Relaxed structures: Fd-3m HfMo2(111) on Fm-3m Au(111)

4 cells of HfMo2(111) on 13 of Au(111), with [01-1] along [3-41]; the film is strained by −1.6% and −1.6% in the plane and +1.4% along its normal. The learned potential PET-MAD placed the film on the substrate, for up to three pairs of terminations. DFT then relaxed up to 6 Å on each side of the interface, with the rest of the substrate held and the rest of the film rigid, and the same atoms of each slab alone.

The strained slab of Fd-3m HfMo2(111) alone (24 Hf and 48 Mo atoms), relaxed in r2SCAN+rVV10:
72
Lattice="-2.9074 10.0714 0 -7.2684 -7.5535 0 0 0 25.6" pbc="T T F"
Mo -7.31 -5.974 7.115
Mo -5.579 -3.919 7.104
Mo -3.675 -2.197 7.115
Mo -6.107 -1.47 7.119
Mo -8.762 -0.938 7.115
Mo -1.945 -0.143 7.104
Mo -7.032 1.117 7.104
Mo -2.473 2.307 7.118
Mo -5.129 2.838 7.115
Mo -7.561 3.566 7.119
Mo -3.399 4.893 7.104
Mo -3.926 7.342 7.118
Hf -8.022 -3.368 8.652
Hf -4.388 0.409 8.652
Hf -9.476 1.668 8.652
Hf -5.842 5.445 8.652
Mo -5.841 -5.472 9.261
Mo -2.207 -1.695 9.261
Mo -7.295 -0.436 9.261
Mo -3.661 3.341 9.261
Hf -5.113 -2.527 9.776
Hf -1.478 1.25 9.776
Hf -6.566 2.509 9.776
Hf -2.932 6.286 9.776
Mo -6.937 -4.416 11.445
Mo -7.663 -1.905 11.443
Mo -3.302 -0.639 11.445
Mo -5.84 -0.011 11.445
Mo -8.39 0.62 11.445
Mo -4.029 1.871 11.443
Mo -9.117 3.13 11.443
Mo -2.205 3.766 11.445
Mo -4.756 4.396 11.445
Mo -7.293 5.025 11.445
Mo -5.482 6.907 11.443
Mo -3.659 8.802 11.445
Hf -5.12 -2.531 13.111
Hf -1.486 1.246 13.111
Hf -6.573 2.505 13.111
Hf -2.939 6.281 13.111
Mo -8.026 -3.372 13.658
Mo -4.392 0.405 13.658
Mo -9.48 1.664 13.658
Mo -5.846 5.441 13.658
Hf -5.848 -5.465 14.195
Hf -2.214 -1.688 14.195
Hf -7.302 -0.429 14.195
Hf -3.668 3.347 14.195
Mo -4.028 -3.578 15.841
Mo -6.572 -2.946 15.84
Mo -4.756 -1.06 15.846
Mo -0.394 0.199 15.841
Mo -2.938 0.831 15.84
Mo -5.482 1.458 15.841
Mo -8.025 2.09 15.84
Mo -1.121 2.717 15.846
Mo -6.209 3.976 15.846
Mo -1.848 5.235 15.841
Mo -4.391 5.867 15.84
Mo -2.575 7.753 15.846
Hf -5.847 -5.456 17.477
Hf -2.212 -1.679 17.477
Hf -7.3 -0.421 17.477
Hf -3.666 3.356 17.477
Mo -5.116 -2.523 18.015
Mo -1.481 1.254 18.015
Mo -6.569 2.512 18.015
Mo -2.935 6.289 18.015
Hf -8.029 -3.359 18.442
Hf -4.395 0.418 18.442
Hf -9.482 1.676 18.442
Hf -5.848 5.453 18.442

The interface (65 Au, 24 Hf and 48 Mo atoms), relaxed in r2SCAN+rVV10:
137
Lattice="-2.9074 10.0714 0 -7.2684 -7.5535 0 0 0 36" pbc="T T F"
Au -7.267 -5.878 6.511
Au -5.813 -3.36 6.511
Au -7.267 -0.842 6.511
Au -4.359 -0.842 6.511
Au -1.452 -0.842 6.511
Au -8.721 1.676 6.511
Au -5.813 1.676 6.511
Au -2.906 1.676 6.511
Au -7.267 4.194 6.511
Au -4.359 4.194 6.511
Au -1.452 4.194 6.511
Au -5.813 6.711 6.511
Au -2.906 6.711 6.511
Au -5.814 -5.04 8.939
Au -7.268 -2.522 8.939
Au -4.361 -2.522 8.939
Au -8.722 -0.004 8.939
Au -5.814 -0.004 8.939
Au -2.907 -0.004 8.939
Au -7.268 2.514 8.939
Au -4.361 2.514 8.939
Au -1.454 2.514 8.939
Au -5.814 5.032 8.939
Au -2.907 5.032 8.939
Au -4.361 7.549 8.939
Au -2.907 10.067 8.939
Au -7.268 -4.196 11.31
Au -4.361 -4.196 11.31
Au -8.722 -1.679 11.31
Au -5.815 -1.679 11.31
Au -2.907 -1.679 11.31
Au -7.268 0.839 11.31
Au -4.361 0.839 11.31
Au -1.454 0.839 11.31
Au -8.722 3.357 11.31
Au -5.815 3.357 11.31
Au -2.907 3.357 11.31
Au -4.361 5.875 11.31
Au -2.907 8.393 11.31
Au -1.277 -0.865 13.587
Au -2.984 6.593 13.58
Au -5.831 6.863 13.586
Au -7.246 -5.862 13.738
Au -5.785 -3.368 13.729
Au -7.158 -0.856 13.735
Au -4.303 -0.697 13.66
Au -8.598 1.573 13.666
Au -2.908 1.773 13.71
Au -7.308 4.118 13.722
Au -4.479 4.147 13.662
Au -1.408 4.2 13.74
Au -5.791 1.675 14.081
Au -9.003 -0.384 15.883
Au -2.426 -0.025 15.863
Au -5.983 5.448 15.865
Au -4.47 -2.108 16.014
Au -9.747 2.442 16.014
Au -3.186 4.729 16.032
Au -1.398 2.502 16.238
Au -5.779 -4.977 16.257
Au -7.291 -2.512 16.262
Au -6.25 0.054 16.569
Au -4.15 2.128 16.568
Au -7.004 2.887 16.579
Au -4.374 7.571 16.699
Hf -3.675 -0.485 18.207
Hf -8.723 0.944 18.206
Hf -4.995 4.582 18.221
Hf -7.258 -4.187 18.401
Mo -4.264 -3.447 18.395
Mo -0.828 0.405 18.39
Mo -2.136 5.569 18.406
Mo -5.795 1.679 18.704
Hf -6.556 -1.268 19.196
Hf -2.86 2.506 19.205
Hf -7.979 3.827 19.209
Hf -4.339 7.561 19.34
Mo -7.616 -5.666 20.833
Mo -5.774 -3.762 20.831
Mo -8.347 -3.126 20.836
Mo -3.983 -1.902 20.803
Mo -9.066 -0.624 20.793
Mo -2.153 0.004 20.794
Mo -4.695 0.615 20.842
Mo -7.27 1.281 20.843
Mo -9.813 1.917 20.803
Mo -5.414 3.168 20.849
Mo -3.589 5.05 20.805
Mo -6.155 5.684 20.796
Hf -6.523 -1.249 22.463
Hf -2.879 2.522 22.463
Hf -7.975 3.796 22.462
Hf -4.335 7.561 22.478
Mo -3.613 -0.406 23.034
Mo -8.691 0.849 23.031
Mo -5.066 4.621 23.035
Mo -7.245 -4.182 23.056
Hf -4.337 -3.347 23.6
Hf -0.703 0.43 23.6
Hf -5.791 1.689 23.6
Hf -2.156 5.465 23.6
Mo -6.156 -5.235 25.23
Mo -6.885 -2.721 25.23
Mo -2.522 -1.458 25.23
Mo -5.063 -0.829 25.23
Mo -7.61 -0.199 25.23
Mo -3.25 1.056 25.23
Mo -8.338 2.315 25.23
Mo -1.429 2.948 25.23
Mo -3.976 3.577 25.23
Mo -6.516 4.207 25.23
Mo -4.704 6.091 25.23
Mo -2.882 7.983 25.23
Hf -4.341 -3.344 26.869
Hf -0.707 0.432 26.869
Hf -5.794 1.691 26.869
Hf -2.16 5.468 26.869
Mo -6.515 -1.243 27.396
Mo -2.881 2.533 27.396
Mo -7.969 3.792 27.396
Mo -4.335 7.569 27.396
Hf -7.244 -4.181 27.987
Hf -3.61 -0.404 27.987
Hf -8.698 0.855 27.987
Hf -5.064 4.631 27.987
Mo -6.551 -6.713 29.513
Mo -4.685 -4.771 29.513
Mo -2.917 -2.937 29.513
Mo -5.403 -2.324 29.51
Mo -8.005 -1.678 29.513
Mo -1.051 -0.994 29.513
Mo -6.138 0.265 29.513
Mo -1.768 1.453 29.51
Mo -4.37 2.099 29.513
Mo -6.856 2.712 29.51
Mo -2.504 4.041 29.513
Mo -3.222 6.488 29.51

The strained slab of Fd-3m HfMo2(111) alone (24 Hf and 48 Mo atoms), relaxed in r2SCAN+rVV10:
72
Lattice="-2.9074 10.0714 0 -7.2684 -7.5535 0 0 0 25.6" pbc="T T F"
Hf -7.21 -4.185 7.129
Hf -3.576 -0.408 7.129
Hf -8.664 0.851 7.129
Hf -5.03 4.627 7.129
Mo -4.309 -3.369 7.531
Mo -0.675 0.408 7.531
Mo -5.763 1.666 7.531
Mo -2.129 5.443 7.531
Hf -6.489 -1.268 8.162
Hf -2.854 2.508 8.162
Hf -7.942 3.767 8.162
Hf -4.308 7.544 8.162
Mo -7.576 -5.661 9.747
Mo -5.761 -3.777 9.746
Mo -8.302 -3.148 9.747
Mo -3.942 -1.885 9.747
Mo -9.029 -0.626 9.747
Mo -2.127 0 9.746
Mo -4.668 0.628 9.747
Mo -7.215 1.259 9.746
Mo -9.755 1.887 9.747
Mo -5.395 3.151 9.747
Mo -3.581 5.035 9.746
Mo -6.121 5.664 9.747
Hf -6.486 -1.256 11.389
Hf -2.852 2.52 11.389
Hf -7.939 3.779 11.389
Hf -4.305 7.556 11.389
Mo -7.213 -4.196 11.949
Mo -3.579 -0.419 11.949
Mo -8.667 0.84 11.949
Mo -5.033 4.616 11.949
Hf -4.305 -3.354 12.517
Hf -0.671 0.423 12.517
Hf -5.759 1.682 12.517
Hf -2.124 5.458 12.517
Mo -6.125 -5.242 14.146
Mo -6.852 -2.728 14.146
Mo -2.49 -1.465 14.146
Mo -5.031 -0.836 14.147
Mo -7.578 -0.206 14.146
Mo -3.218 1.049 14.146
Mo -8.306 2.308 14.146
Mo -1.397 2.941 14.147
Mo -3.944 3.57 14.146
Mo -6.484 4.2 14.147
Mo -4.672 6.084 14.146
Mo -2.85 7.976 14.147
Hf -4.309 -3.351 15.785
Hf -0.675 0.425 15.785
Hf -5.763 1.684 15.785
Hf -2.128 5.461 15.785
Mo -6.483 -1.25 16.312
Mo -2.849 2.526 16.312
Mo -7.937 3.785 16.312
Mo -4.303 7.562 16.312
Hf -7.212 -4.188 16.904
Hf -3.578 -0.411 16.904
Hf -8.666 0.848 16.904
Hf -5.032 4.624 16.904
Mo -6.519 -6.72 18.43
Mo -4.653 -4.778 18.43
Mo -2.885 -2.944 18.43
Mo -5.371 -2.331 18.426
Mo -7.972 -1.685 18.43
Mo -1.019 -1.001 18.43
Mo -6.106 0.258 18.43
Mo -1.736 1.446 18.426
Mo -4.338 2.092 18.43
Mo -6.824 2.705 18.426
Mo -2.472 4.034 18.43
Mo -3.19 6.481 18.426

The interface (65 Au, 24 Hf and 48 Mo atoms), relaxed in r2SCAN+rVV10:
137
Lattice="-2.9074 10.0714 0 -7.2684 -7.5535 0 0 0 38.4" pbc="T T F"
Au -7.267 -5.878 7.192
Au -5.813 -3.36 7.192
Au -7.267 -0.842 7.192
Au -4.359 -0.842 7.192
Au -1.452 -0.842 7.192
Au -8.721 1.676 7.192
Au -5.813 1.676 7.192
Au -2.906 1.676 7.192
Au -7.267 4.194 7.192
Au -4.359 4.194 7.192
Au -1.452 4.194 7.192
Au -5.813 6.711 7.192
Au -2.906 6.711 7.192
Au -5.814 -5.04 9.62
Au -7.268 -2.522 9.62
Au -4.361 -2.522 9.62
Au -8.722 -0.004 9.62
Au -5.814 -0.004 9.62
Au -2.907 -0.004 9.62
Au -7.268 2.514 9.62
Au -4.361 2.514 9.62
Au -1.454 2.514 9.62
Au -5.814 5.032 9.62
Au -2.907 5.032 9.62
Au -4.361 7.549 9.62
Au -2.907 10.067 9.62
Au -7.268 -4.196 11.991
Au -4.361 -4.196 11.991
Au -8.722 -1.679 11.991
Au -5.815 -1.679 11.991
Au -2.907 -1.679 11.991
Au -7.268 0.839 11.991
Au -4.361 0.839 11.991
Au -1.454 0.839 11.991
Au -8.722 3.357 11.991
Au -5.815 3.357 11.991
Au -2.907 3.357 11.991
Au -4.361 5.875 11.991
Au -2.907 8.393 11.991
Au -7.265 -6.031 14.273
Au -5.725 -3.132 14.332
Au -4.231 -0.771 14.273
Au -1.277 4.022 14.341
Au -3.032 6.812 14.275
Au -7.5 -0.909 14.356
Au -1.466 -0.834 14.432
Au -8.576 1.645 14.394
Au -2.926 1.813 14.359
Au -5.907 6.62 14.371
Au -5.776 1.757 14.541
Au -4.384 4.223 14.633
Au -7.266 4.17 14.685
Au -6.305 -4.671 16.402
Au -5.873 -0.369 16.389
Au -2.419 5.261 16.393
Au -2.886 0.349 16.681
Au -10.01 2.336 16.669
Au -4.697 7.48 16.684
Au -5.352 4.947 17.428
Au -4.779 2.16 17.455
Au -7.509 3.042 17.467
Au -7.287 -2.452 17.888
Au -4.218 -1.758 18.053
Au -0.983 2.015 18.065
Au -2.239 7.389 18.067
Hf -5.092 -4.468 18.788
Hf -6.727 0.443 18.795
Hf -2.891 4.138 18.784
Hf -1.503 -0.802 18.852
Mo -7.664 -3.942 20.347
Mo -4.788 2.327 20.32
Mo -7.334 3.005 20.323
Mo -5.467 4.878 20.293
Mo -6.916 -6.48 20.394
Mo -3.247 -2.738 20.427
Mo -5.882 -2.041 20.365
Mo -8.41 -1.452 20.361
Mo -4.063 -0.11 20.367
Mo -9.136 1.194 20.419
Mo -2.321 1.671 20.434
Mo -3.724 6.717 20.392
Hf -5.136 -4.566 21.993
Hf -1.508 -0.802 22.027
Hf -6.607 0.459 21.997
Hf -2.951 4.223 21.994
Mo -4.402 -1.636 22.578
Mo -0.782 2.134 22.581
Mo -5.865 3.4 22.567
Mo -2.238 7.182 22.578
Hf -7.318 -2.475 23.111
Hf -3.702 1.304 23.124
Hf -8.765 2.571 23.125
Hf -5.135 6.323 23.123
Mo -6.594 -4.993 24.777
Mo -4.777 -3.105 24.778
Mo -2.96 -1.216 24.777
Mo -5.504 -0.586 24.777
Mo -8.048 0.043 24.777
Mo -1.142 0.672 24.778
Mo -6.23 1.931 24.778
Mo -1.87 3.19 24.777
Mo -4.413 3.82 24.777
Mo -6.958 4.449 24.777
Mo -2.596 5.708 24.778
Mo -3.324 8.226 24.777
Hf -7.323 -2.472 26.407
Hf -3.689 1.304 26.407
Hf -8.777 2.563 26.407
Hf -5.143 6.34 26.407
Mo -5.14 -4.571 26.976
Mo -1.506 -0.795 26.976
Mo -6.594 0.464 26.976
Mo -2.959 4.241 26.976
Hf -4.416 -1.631 27.506
Hf -0.782 2.146 27.506
Hf -5.87 3.405 27.506
Hf -2.236 7.182 27.506
Mo -6.221 -3.529 29.163
Mo -6.956 -0.984 29.165
Mo -2.587 0.247 29.163
Mo -5.158 0.886 29.161
Mo -7.675 1.506 29.163
Mo -3.322 2.793 29.165
Mo -8.41 4.052 29.165
Mo -1.523 4.663 29.161
Mo -4.041 5.283 29.163
Mo -6.611 5.922 29.161
Mo -4.775 7.828 29.165
Mo -2.977 9.698 29.161
Hf -4.423 -1.623 30.668
Hf -0.789 2.154 30.668
Hf -5.877 3.413 30.668
Hf -2.243 7.19 30.668
Mo -7.328 -2.47 31.138
Mo -3.693 1.307 31.138
Mo -8.781 2.566 31.138
Mo -5.147 6.343 31.138

The strained slab of Fd-3m HfMo2(111) alone (24 Hf and 48 Mo atoms), relaxed in r2SCAN+rVV10:
72
Lattice="-2.9074 10.0714 0 -7.2684 -7.5535 0 0 0 25.6" pbc="T T F"
Hf -5.133 -4.575 6.726
Hf -1.498 -0.798 6.726
Hf -6.586 0.461 6.726
Hf -2.952 4.238 6.726
Mo -6.932 -6.482 8.108
Mo -7.671 -3.924 8.092
Mo -3.298 -2.705 8.108
Mo -5.883 -2.065 8.11
Mo -8.386 -1.446 8.108
Mo -4.037 -0.147 8.091
Mo -9.125 1.112 8.092
Mo -2.249 1.712 8.11
Mo -4.752 2.331 8.108
Mo -7.337 2.971 8.11
Mo -5.491 4.888 8.091
Mo -3.703 6.747 8.11
Hf -5.136 -4.587 9.771
Hf -1.502 -0.81 9.771
Hf -6.59 0.449 9.771
Hf -2.956 4.225 9.771
Mo -4.411 -1.653 10.339
Mo -0.777 2.124 10.339
Mo -5.864 3.383 10.339
Mo -2.23 7.159 10.339
Hf -7.317 -2.486 10.863
Hf -3.683 1.291 10.863
Hf -8.771 2.55 10.863
Hf -5.136 6.327 10.863
Mo -6.59 -5.003 12.525
Mo -4.773 -3.115 12.525
Mo -2.956 -1.227 12.525
Mo -5.501 -0.597 12.524
Mo -8.044 0.032 12.525
Mo -1.139 0.662 12.525
Mo -6.227 1.92 12.525
Mo -1.866 3.18 12.524
Mo -4.41 3.809 12.525
Mo -6.954 4.439 12.524
Mo -2.592 5.697 12.525
Mo -3.32 8.215 12.524
Hf -7.319 -2.483 14.154
Hf -3.685 1.294 14.154
Hf -8.773 2.553 14.154
Hf -5.139 6.329 14.154
Mo -5.136 -4.582 14.723
Mo -1.502 -0.805 14.723
Mo -6.59 0.453 14.723
Mo -2.956 4.23 14.723
Hf -4.413 -1.641 15.253
Hf -0.778 2.135 15.253
Hf -5.866 3.394 15.253
Hf -2.232 7.171 15.253
Mo -6.218 -3.54 16.91
Mo -6.952 -0.995 16.912
Mo -2.583 0.237 16.91
Mo -5.154 0.875 16.908
Mo -7.671 1.496 16.91
Mo -3.318 2.782 16.912
Mo -8.406 4.041 16.912
Mo -1.52 4.652 16.908
Mo -4.037 5.272 16.91
Mo -6.608 5.911 16.908
Mo -4.772 7.818 16.912
Mo -2.973 9.688 16.908
Hf -4.42 -1.634 18.415
Hf -0.785 2.143 18.415
Hf -5.873 3.402 18.415
Hf -2.239 7.179 18.415
Mo -7.324 -2.48 18.885
Mo -3.69 1.296 18.885
Mo -8.778 2.555 18.885
Mo -5.143 6.332 18.885
